Relaxed surfaces of MnTi23O48 (Cm)

Miller indices refer to the conventional cell with roughly a = 12.2 Å, b = 11.2 Å, c = 13.1 Å, beta = 107.0°. A slab's termination, or an adsorbate's site, needn't be the most stable one. Unless it was free, the lattice is the bulk crystal's, which may come from another functional.

A (001) slab (1 Mn, 48 O and 23 Ti atoms, net moment 3 μB), relaxed in r2SCAN+U with the first 21 atoms held:
72
Lattice="8.2856 0 0 -0.6671 8.2587 0 0 0 25.6894" pbc="T T F"
O 1.123 4.08 6.126
O 3.642 6.81 6.126
O 6.924 1.256 6.192
O 3.949 1.463 6.317
O 6.479 4.206 6.316
O 1.475 1.177 6.38
O 4.009 3.946 6.381
O 6.565 6.695 6.379
O 0.701 6.998 6.371
Mn 8.249 0.033 6.598
Ti 5.624 2.455 6.679
Ti 2.415 2.893 6.663
Ti -0.218 5.246 6.691
Ti 4.929 5.618 6.663
Ti 2.373 8.054 6.691
O 8.121 0.152 8.372
O 5.682 2.402 8.445
O -0.095 5.147 8.45
O 2.317 2.965 8.473
O 4.85 5.709 8.473
O 2.482 7.939 8.45
Ti 8.229 0.052 10.135
Ti 2.477 2.809 10.241
Ti 5.018 5.563 10.241
O 3.951 1.455 10.321
Ti 5.577 2.499 10.274
O 6.487 4.204 10.321
Ti -0.182 5.26 10.279
O 0.743 6.959 10.292
Ti 2.361 8.017 10.279
O 1.472 1.181 10.609
O 4.017 3.938 10.636
O 6.56 6.696 10.609
O 6.896 1.282 10.754
O 1.138 4.051 10.785
O 3.672 6.799 10.785
O 5.471 2.597 12.39
O -0.28 5.362 12.396
O 2.252 8.107 12.396
O 2.58 2.713 12.536
O 5.122 5.469 12.536
O -0.627 8.221 12.551
Ti 1.572 1.088 12.928
Ti 6.786 1.384 12.906
O 0.109 2.45 12.857
Ti 4.122 3.841 12.924
Ti 1.033 4.145 12.915
O 2.651 5.198 12.868
Ti 6.661 6.605 12.928
Ti 3.57 6.896 12.915
O 5.186 7.953 12.857
O 1.733 0.953 14.698
O 6.682 1.481 14.735
O 4.274 3.701 14.695
O 0.928 4.236 14.742
O 6.808 6.454 14.698
O 3.471 6.993 14.742
Ti 1.634 1.041 16.508
Ti 6.775 1.395 16.507
Ti 4.174 3.793 16.505
Ti 1.027 4.148 16.514
Ti 6.713 6.546 16.507
Ti 3.567 6.902 16.514
O 2.567 2.729 16.794
O 5.105 5.48 16.795
O -0.64 8.232 16.79
O 0.108 2.448 16.865
O 2.647 5.201 16.863
O 5.188 7.955 16.864
O 5.464 2.604 17.047
O -0.284 5.357 17.053
O 2.257 8.111 17.053

A (001) slab with H added as an adsorbate (1 H, 1 Mn, 48 O and 23 Ti atoms, net moment 4 μB), relaxed in r2SCAN+U with the first 21 atoms held:
73
Lattice="8.2856 0 0 -0.6671 8.2587 0 0 0 25.6894" pbc="T T F"
O 1.123 4.08 6.126
O 3.642 6.81 6.126
O 6.924 1.256 6.192
O 3.949 1.463 6.317
O 6.479 4.206 6.316
O 1.475 1.177 6.38
O 4.009 3.946 6.381
O 6.565 6.695 6.379
O 0.701 6.998 6.371
Mn 8.249 0.033 6.598
Ti 5.624 2.455 6.679
Ti 2.415 2.893 6.663
Ti -0.218 5.246 6.691
Ti 4.929 5.618 6.663
Ti 2.373 8.054 6.691
O 8.121 0.152 8.372
O 5.682 2.402 8.445
O -0.095 5.147 8.45
O 2.317 2.965 8.473
O 4.85 5.709 8.473
O 2.482 7.939 8.45
Ti 8.218 0.062 10.058
Ti 5.563 2.512 10.224
Ti 2.468 2.807 10.214
Ti -0.188 5.277 10.236
Ti 5.022 5.572 10.214
Ti 2.344 8.022 10.236
O 3.939 1.468 10.329
O 6.473 4.214 10.329
O 0.742 6.96 10.296
O 1.469 1.191 10.649
O 6.55 6.699 10.646
O 4.008 3.946 10.679
O 6.876 1.3 10.797
O 1.128 4.062 10.81
O 3.661 6.807 10.81
O 5.456 2.614 12.448
O -0.293 5.368 12.424
O 2.248 8.122 12.427
O 2.569 2.73 12.556
O 5.105 5.477 12.559
O -0.625 8.221 12.653
Ti 6.781 1.389 12.829
Ti 1.565 1.096 12.891
O 0.094 2.459 12.868
Ti 4.107 3.854 12.866
Ti 1.019 4.155 12.87
O 2.628 5.22 12.904
Ti 6.655 6.61 12.896
Ti 3.563 6.909 12.865
O 5.176 7.966 12.866
O 1.774 1.004 14.708
O 4.229 3.714 14.712
O 6.76 6.398 14.706
O 6.679 1.467 14.751
O 0.889 4.214 14.753
O 3.493 7.021 14.756
Ti 4.037 3.88 16.448
Ti 1.638 1.043 16.474
Ti 6.857 1.28 16.452
Ti 0.962 4.125 16.491
Ti 6.688 6.49 16.48
Ti 3.559 6.916 16.488
O -0.635 8.2 16.71
O 2.61 5.207 16.787
O 5.089 5.416 16.818
O 0.047 2.427 16.869
O 2.513 2.74 16.854
O 5.197 7.905 16.903
O -0.315 5.333 17.088
O 2.303 8.171 17.071
O 5.255 2.387 17.164
H 4.642 1.72 17.514

A (001) slab with H added as an adsorbate (1 H, 1 Mn, 48 O and 23 Ti atoms, net moment 4 μB), relaxed in r2SCAN+U with the first 21 atoms held:
73
Lattice="8.2856 0 0 -0.6671 8.2587 0 0 0 25.6894" pbc="T T F"
O 1.123 4.08 6.126
O 3.642 6.81 6.126
O 6.924 1.256 6.192
O 3.949 1.463 6.317
O 6.479 4.206 6.316
O 1.475 1.177 6.38
O 4.009 3.946 6.381
O 6.565 6.695 6.379
O 0.701 6.998 6.371
Mn 8.249 0.033 6.598
Ti 5.624 2.455 6.679
Ti 2.415 2.893 6.663
Ti -0.218 5.246 6.691
Ti 4.929 5.618 6.663
Ti 2.373 8.054 6.691
O 8.121 0.152 8.372
O 5.682 2.402 8.445
O -0.095 5.147 8.45
O 2.317 2.965 8.473
O 4.85 5.709 8.473
O 2.482 7.939 8.45
Ti 8.218 0.062 10.059
Ti 5.567 2.507 10.226
Ti 2.473 2.809 10.214
Ti -0.189 5.277 10.236
Ti 5.016 5.567 10.214
Ti 2.343 8.022 10.236
O 3.937 1.466 10.327
O 6.474 4.216 10.328
O 0.741 6.959 10.298
O 1.468 1.191 10.656
O 4.008 3.946 10.662
O 6.549 6.699 10.657
O 6.883 1.293 10.794
O 1.13 4.067 10.818
O 3.655 6.804 10.817
O 5.465 2.603 12.408
O -0.292 5.373 12.435
O 2.239 8.117 12.434
O 2.57 2.731 12.552
O 5.103 5.477 12.552
O -0.629 8.223 12.669
Ti 6.78 1.389 12.836
Ti 1.565 1.104 12.885
O 0.096 2.473 12.879
Ti 4.123 3.84 12.883
Ti 1.024 4.16 12.87
O 2.636 5.211 12.918
Ti 6.645 6.61 12.883
Ti 3.554 6.903 12.87
O 5.161 7.963 12.878
O 1.786 1.059 14.71
O 6.698 1.463 14.738
O 4.336 3.641 14.67
O 6.706 6.391 14.709
O 0.894 4.281 14.776
O 3.422 7.026 14.776
Ti 1.628 1.129 16.467
Ti 6.833 1.338 16.458
Ti 4.294 3.68 16.458
Ti 0.886 4.157 16.504
Ti 6.621 6.54 16.466
Ti 3.544 7.041 16.504
O -0.601 8.197 16.706
O 2.557 3.002 16.794
O 4.833 5.466 16.792
O 0.122 2.433 16.884
O 5.201 7.938 16.884
O 2.974 0.076 17.102
O 5.527 2.539 17.067
O 7.778 5.283 17.103
O 2.138 5.67 17.156
H 1.481 6.277 17.525

A (001) slab with H added as an adsorbate (1 H, 1 Mn, 48 O and 23 Ti atoms, net moment 4 μB), relaxed in r2SCAN+U with the first 21 atoms held:
73
Lattice="8.2856 0 0 -0.6671 8.2587 0 0 0 25.6894" pbc="T T F"
O 1.123 4.08 6.126
O 3.642 6.81 6.126
O 6.924 1.256 6.192
O 3.949 1.463 6.317
O 6.479 4.206 6.316
O 1.475 1.177 6.38
O 4.009 3.946 6.381
O 6.565 6.695 6.379
O 0.701 6.998 6.371
Mn 8.249 0.033 6.598
Ti 5.624 2.455 6.679
Ti 2.415 2.893 6.663
Ti -0.218 5.246 6.691
Ti 4.929 5.618 6.663
Ti 2.373 8.054 6.691
O 8.121 0.152 8.372
O 5.682 2.402 8.445
O -0.095 5.147 8.45
O 2.317 2.965 8.473
O 4.85 5.709 8.473
O 2.482 7.939 8.45
Ti 8.218 0.065 10.058
Ti 5.567 2.508 10.226
Ti 2.472 2.81 10.213
Ti -0.185 5.277 10.237
Ti 5.022 5.565 10.212
Ti 2.344 8.023 10.236
O 3.94 1.465 10.33
O 6.473 4.216 10.326
O 0.741 6.961 10.295
O 1.475 1.19 10.657
O 4.009 3.943 10.678
O 6.544 6.704 10.651
O 6.881 1.301 10.799
O 1.13 4.059 10.805
O 3.663 6.805 10.815
O 5.462 2.612 12.434
O -0.298 5.376 12.41
O 2.243 8.112 12.432
O 2.576 2.723 12.583
O 5.111 5.473 12.571
O -0.626 8.225 12.651
Ti 6.783 1.394 12.842
Ti 1.568 1.094 12.893
O 0.107 2.459 12.868
Ti 4.116 3.843 12.891
Ti 1.018 4.161 12.871
O 2.639 5.204 12.884
Ti 6.654 6.614 12.879
Ti 3.562 6.898 12.857
O 5.164 7.972 12.891
O 1.785 0.974 14.727
O 6.732 1.519 14.748
O 4.275 3.677 14.725
O 0.832 4.322 14.722
O 6.764 6.456 14.707
O 3.443 6.936 14.757
Ti 1.633 0.929 16.486
Ti 6.837 1.411 16.468
Ti 4.291 3.809 16.489
Ti 0.888 4.274 16.474
Ti 6.64 6.609 16.461
Ti 3.554 6.837 16.48
O 0.351 2.475 16.823
O 2.636 4.96 16.818
O 5.077 5.502 16.846
O 5.144 7.996 16.792
O -0.659 8.254 16.814
O 3.027 2.31 17.121
O 5.655 2.689 17.08
O -0.36 5.429 17.085
O 2.19 7.916 17.09
H 3.687 1.7 17.484

A (001) slab with H added as an adsorbate (1 H, 1 Mn, 48 O and 23 Ti atoms, net moment 4 μB), relaxed in r2SCAN+U with the first 21 atoms held:
73
Lattice="8.2856 0 0 -0.6671 8.2587 0 0 0 25.6894" pbc="T T F"
O 5.485 2.583 6.126
O -0.266 5.341 6.13
O 2.274 8.095 6.13
O 0.127 2.431 6.334
O 2.664 5.187 6.323
O 5.207 7.936 6.333
O 2.585 2.713 6.377
O 5.123 5.463 6.377
O -0.621 8.217 6.4
Ti 4.195 3.773 6.645
Ti 1.652 1.026 6.669
Ti 6.793 1.378 6.701
Ti 1.044 4.135 6.682
Ti 6.727 6.529 6.669
Ti 3.582 6.887 6.682
O 1.763 0.936 8.481
O 6.692 1.47 8.467
O 4.305 3.672 8.46
O 0.944 4.225 8.451
O 6.827 6.426 8.481
O 3.485 6.978 8.451
Ti 4.15 3.815 10.23
Ti 1.593 1.066 10.251
Ti 6.808 1.364 10.299
O 0.137 2.429 10.329
Ti 1.061 4.12 10.275
O 2.675 5.176 10.317
Ti 6.684 6.586 10.251
Ti 3.598 6.869 10.275
O 5.209 7.927 10.329
O 2.608 2.697 10.648
O 5.14 5.442 10.648
O -0.599 8.196 10.589
O 5.485 2.583 10.795
O -0.259 5.33 10.797
O 2.285 8.089 10.797
O 6.906 1.273 12.41
O 1.158 4.026 12.415
O 3.7 6.781 12.414
O 1.515 1.164 12.551
O 4.04 3.917 12.57
O 6.581 6.656 12.552
O 3.974 1.43 12.892
Ti 5.602 2.476 12.923
Ti 2.503 2.783 12.945
O 6.514 4.183 12.891
Ti -0.158 5.249 12.886
Ti 5.046 5.54 12.945
O 0.791 6.914 12.878
Ti 2.374 7.995 12.886
Ti 8.251 0.032 13.053
O 8.176 0.103 14.739
O 5.727 2.361 14.746
O 2.324 2.944 14.732
O 4.87 5.706 14.732
O -0.082 5.17 14.76
O 2.458 7.924 14.76
Ti 5.655 2.428 16.521
Ti 2.407 2.903 16.53
Ti -0.293 5.143 16.491
Ti 4.919 5.626 16.531
Ti 2.469 8.137 16.491
Mn 8.245 0.038 16.744
O 3.961 3.989 16.838
O 1.552 1.14 16.874
O 3.99 1.49 16.876
O 6.453 4.163 16.878
O 6.607 6.621 16.873
O 6.885 1.293 17.11
O 1.071 4.028 17.104
O 0.838 6.87 17.106
O 3.69 6.865 17.104
H 1.032 6.693 18.037

A (001) slab with H added as an adsorbate (1 H, 1 Mn, 48 O and 23 Ti atoms, net moment 4 μB), relaxed in r2SCAN+U with the first 21 atoms held:
73
Lattice="8.2856 0 0 -0.6671 8.2587 0 0 0 25.6894" pbc="T T F"
O 5.485 2.583 6.126
O -0.266 5.341 6.13
O 2.274 8.095 6.13
O 0.127 2.431 6.334
O 2.664 5.187 6.323
O 5.207 7.936 6.333
O 2.585 2.713 6.377
O 5.123 5.463 6.377
O -0.621 8.217 6.4
Ti 4.195 3.773 6.645
Ti 1.652 1.026 6.669
Ti 6.793 1.378 6.701
Ti 1.044 4.135 6.682
Ti 6.727 6.529 6.669
Ti 3.582 6.887 6.682
O 1.763 0.936 8.481
O 6.692 1.47 8.467
O 4.305 3.672 8.46
O 0.944 4.225 8.451
O 6.827 6.426 8.481
O 3.485 6.978 8.451
Ti 4.149 3.817 10.229
Ti 1.592 1.062 10.25
Ti 6.808 1.364 10.298
O 0.139 2.427 10.329
Ti 1.06 4.121 10.277
O 2.678 5.174 10.313
Ti 6.689 6.584 10.251
Ti 3.597 6.873 10.277
O 5.207 7.928 10.334
O -0.603 8.198 10.589
O 2.617 2.689 10.651
O 5.141 5.445 10.657
O 5.487 2.588 10.799
O -0.256 5.333 10.792
O 2.281 8.085 10.8
O 6.902 1.284 12.405
O 1.174 4.02 12.399
O 3.691 6.772 12.419
O 1.514 1.163 12.56
O 4.044 3.915 12.57
O 6.576 6.658 12.569
O 3.987 1.42 12.907
Ti 5.601 2.485 12.917
Ti 2.51 2.774 12.929
O 6.512 4.192 12.882
Ti -0.143 5.242 12.903
Ti 5.05 5.543 12.937
O 0.774 6.924 12.882
Ti 2.366 7.986 12.9
Ti 8.234 0.041 13.066
O 8.076 0.157 14.741
O 2.372 2.901 14.731
O 0.043 5.065 14.726
O 4.858 5.707 14.745
O 5.741 2.455 14.763
O 2.416 7.886 14.761
Ti 5.637 2.544 16.518
Ti 2.504 2.769 16.51
Ti -0.021 5.133 16.491
Ti 4.841 5.591 16.527
Ti 2.303 8.008 16.502
Mn 8.208 0.146 16.77
O 4.03 1.39 16.794
O 6.518 4.477 16.836
O 1.572 1.139 16.929
O 4.071 3.893 16.882
O 0.526 6.919 16.865
O 6.956 1.527 17.147
O 1.224 3.977 17.095
O 3.469 6.704 17.099
O 6.064 7.133 17.157
H 5.399 7.785 17.431

A (001) slab with H added as an adsorbate (1 H, 1 Mn, 48 O and 23 Ti atoms, net moment 4 μB), relaxed in r2SCAN+U with the first 21 atoms held:
73
Lattice="8.2856 0 0 -0.6671 8.2587 0 0 0 25.6894" pbc="T T F"
O 5.485 2.583 6.126
O -0.266 5.341 6.13
O 2.274 8.095 6.13
O 0.127 2.431 6.334
O 2.664 5.187 6.323
O 5.207 7.936 6.333
O 2.585 2.713 6.377
O 5.123 5.463 6.377
O -0.621 8.217 6.4
Ti 4.195 3.773 6.645
Ti 1.652 1.026 6.669
Ti 6.793 1.378 6.701
Ti 1.044 4.135 6.682
Ti 6.727 6.529 6.669
Ti 3.582 6.887 6.682
O 1.763 0.936 8.481
O 6.692 1.47 8.467
O 4.305 3.672 8.46
O 0.944 4.225 8.451
O 6.827 6.426 8.481
O 3.485 6.978 8.451
Ti 4.145 3.821 10.228
Ti 1.597 1.061 10.252
Ti 6.811 1.361 10.294
O 0.137 2.428 10.331
Ti 1.057 4.121 10.277
O 2.676 5.174 10.314
Ti 6.688 6.582 10.252
Ti 3.595 6.873 10.277
O 5.209 7.927 10.331
O 2.609 2.694 10.65
O 5.143 5.441 10.647
O -0.602 8.199 10.59
O 5.484 2.584 10.796
O -0.254 5.335 10.8
O 2.281 8.082 10.8
O 6.897 1.28 12.406
O 1.164 4.028 12.415
O 3.698 6.774 12.414
O 1.517 1.159 12.553
O 4.04 3.915 12.563
O 6.586 6.654 12.555
O 3.981 1.427 12.882
Ti 5.595 2.483 12.89
Ti 2.503 2.776 12.933
O 6.516 4.175 12.88
Ti -0.152 5.246 12.91
Ti 5.051 5.541 12.937
O 0.787 6.918 12.913
Ti 2.38 7.986 12.916
Ti 8.244 0.04 13.051
O 8.108 0.18 14.727
O 2.332 2.899 14.725
O 4.911 5.697 14.724
O 5.687 2.398 14.764
O -0.071 5.115 14.765
O 2.522 7.904 14.766
Ti 5.524 2.54 16.491
Ti 2.433 2.823 16.516
Ti -0.17 5.216 16.514
Ti 5.017 5.621 16.52
Ti 2.438 7.99 16.521
Mn -0.576 8.209 16.708
O 4.053 3.894 16.773
O 1.598 1.117 16.895
O 4.044 1.406 16.885
O 6.507 4.179 16.912
O 6.62 6.635 16.852
O 0.82 6.884 16.885
O 1.101 3.945 17.085
O 3.724 6.775 17.1
O 7.079 1.467 17.217
H 7.709 2.144 17.511
